Relaxed surfaces of RhIrSe3 (R-3)

Miller indices refer to the conventional cell with roughly a = 6.3 Å, c = 16.5 Å. A slab's termination, or an adsorbate's site, needn't be the most stable one. Unless it was free, the lattice is the bulk crystal's, which may come from another functional.

A (01-12) slab (6 Ir, 6 Rh and 18 Se atoms), relaxed in r2SCAN+rVV10:
30
Lattice="6.2972 0 0 0 6.5852 0 0 0 26.1602" pbc="T T F"
Se 0.869 4.442 7.149
Se 2.243 1.145 7.16
Rh 3.025 5.437 7.746
Ir 0.097 2.171 7.755
Se 5.059 0.216 8.499
Se 4.373 3.484 8.517
Ir 3.126 1.575 9.489
Rh 0.011 4.881 9.482
Se 0.989 2.633 9.921
Se 2.166 5.92 9.927
Se 4.088 1.329 11.719
Se 5.345 4.619 11.724
Rh 6.279 2.322 12.151
Ir 3.162 5.627 12.155
Se 1.258 0.418 13.093
Se 1.891 3.72 13.067
Rh 3.167 1.816 14.009
Ir 6.283 5.096 14.005
Se 5.357 2.809 14.442
Se 4.101 6.104 14.436
Se 2.159 1.505 16.239
Se 0.983 4.803 16.233
Ir 0.023 2.563 16.671
Rh 3.138 5.842 16.678
Se 5.073 0.654 17.643
Se 4.387 3.922 17.661
Ir 3.051 1.967 18.405
Rh 0.123 5.286 18.414
Se 0.906 2.993 19
Se 2.28 6.282 19.012

A (11-26) slab (10 Ir, 10 Rh and 30 Se atoms), relaxed in r2SCAN+rVV10:
50
Lattice="9.1115 0 0 -4.3521 10.0011 0 0 0 25.9123" pbc="T T F"
Se -1.805 5.056 7.113
Se 1.514 4.453 8.361
Se -0.005 7.853 8.682
Se 6.025 2.662 8.929
Rh 2.101 6.763 8.861
Ir -1.994 6.536 8.991
Ir -0.878 3.901 9.061
Rh 3.829 3.717 9.216
Se 3.17 9.045 9.165
Se 4.62 5.976 9.284
Se -0.208 1.924 10.347
Se -2.768 8.517 10.345
Ir 6.639 0.922 10.595
Rh 2.062 0.957 10.662
Se -1.178 5.337 10.869
Ir 4.126 7.72 11.097
Rh -0.479 7.77 11.142
Se 4.367 0.179 11.205
Se 1.827 6.786 11.222
Se 3.007 3.132 11.299
Se 6.313 2.575 12.458
Se 3.339 9.561 12.465
Ir 2.298 4.96 12.779
Se 4.6 5.958 12.773
Rh 6.798 4.94 12.92
Rh -0.409 1.805 12.992
Se 1.788 0.787 13.139
Ir 4.091 1.785 13.134
Se -1.302 7.186 13.447
Se 0.076 4.17 13.454
Se 3.381 3.613 14.614
Se 2.021 6.566 14.707
Se 0.21 9.96 14.69
Ir -2.089 9.026 14.816
Rh 2.515 8.976 14.771
Se 7.566 1.408 15.043
Ir -0.25 5.823 15.317
Rh 4.326 5.788 15.251
Se 6.597 4.821 15.565
Se 4.804 8.229 15.567
Se 1.768 0.769 16.628
Rh 2.56 3.028 16.696
Se -1.134 7.701 16.747
Ir 8.383 0.209 16.921
Ir 7.267 2.844 16.851
Se 0.363 4.083 16.984
Rh -0.064 9.983 17.051
Se 2.041 8.893 17.23
Se 4.875 2.292 17.551
Se 8.194 1.689 18.799

A (2-1-13) slab (8 Ir, 8 Rh and 24 Se atoms), relaxed in r2SCAN+rVV10:
40
Lattice="6.5852 0 0 3.0108 10.4832 0 0 0 25.5583" pbc="T T F"
Se 3.94 8.615 7.757
Rh 8.285 8.865 8.264
Se 1.391 1.468 8.368
Se 2.207 5.278 8.479
Se 4.94 0.605 8.727
Ir 4.456 6.312 8.757
Se 5.448 4.039 9.047
Se 6.449 7.611 9.016
Ir 5.708 10.002 8.997
Rh 1.27 3.368 9.851
Rh 8.326 6.929 10.272
Se 3.991 6.375 11.092
Ir 4.496 0.579 11.172
Se 3.159 2.693 11.229
Se 5.258 10.005 11.316
Se 6.405 2.13 11.519
Ir 5.06 4.259 11.539
Se 7.369 5.178 11.581
Se 8.549 8.882 11.834
Rh 4.294 8.213 12.66
Rh 1.727 1.406 12.898
Se 4.058 0.737 13.725
Se 5.238 4.44 13.977
Ir 7.547 5.359 14.019
Se 6.202 7.489 14.039
Se 3.774 10.097 14.242
Se 2.862 6.925 14.329
Ir 8.111 9.039 14.387
Se 2.031 3.243 14.467
Rh 4.281 2.689 15.286
Rh 4.751 6.251 15.707
Se 6.158 2.008 16.542
Se 7.159 5.579 16.511
Ir 3.324 10.1 16.562
Ir 1.566 3.306 16.802
Se 7.667 9.013 16.831
Se 3.815 4.341 17.08
Se 4.631 8.15 17.191
Rh 4.322 0.753 17.294
Se 2.082 1.004 17.802

A (0001) slab (6 Ir, 6 Rh and 18 Se atoms), relaxed in r2SCAN+rVV10:
30
Lattice="6.2972 0 0 -3.1486 5.4535 0 0 0 30.2232" pbc="T T F"
Rh 0 0 7.582
Se 2.244 0.116 8.203
Se 5.075 1.885 8.203
Se 2.127 3.452 8.203
Ir 0 3.636 9.416
Ir 3.149 1.818 9.793
Se 0.987 1.994 11.001
Se -1.915 3.602 11.001
Se 0.928 5.311 11.001
Rh 0 0 12.073
Rh 0 3.636 12.678
Se 1.88 0.003 13.742
Se 5.354 1.627 13.742
Se 2.211 3.824 13.742
Ir 3.149 1.818 14.819
Ir 0 0 15.404
Se 4.091 0.191 16.481
Se 1.268 1.815 16.481
Se 4.086 3.448 16.481
Rh 0 3.636 17.546
Rh 3.149 1.818 18.15
Se -0.928 1.96 19.223
Se 1.915 3.67 19.223
Se -0.987 5.277 19.223
Ir 0 0 20.43
Ir 0 3.636 20.807
Se 0.905 1.702 22.02
Se -2.127 3.819 22.02
Se 1.222 5.386 22.02
Rh 3.149 1.818 22.641
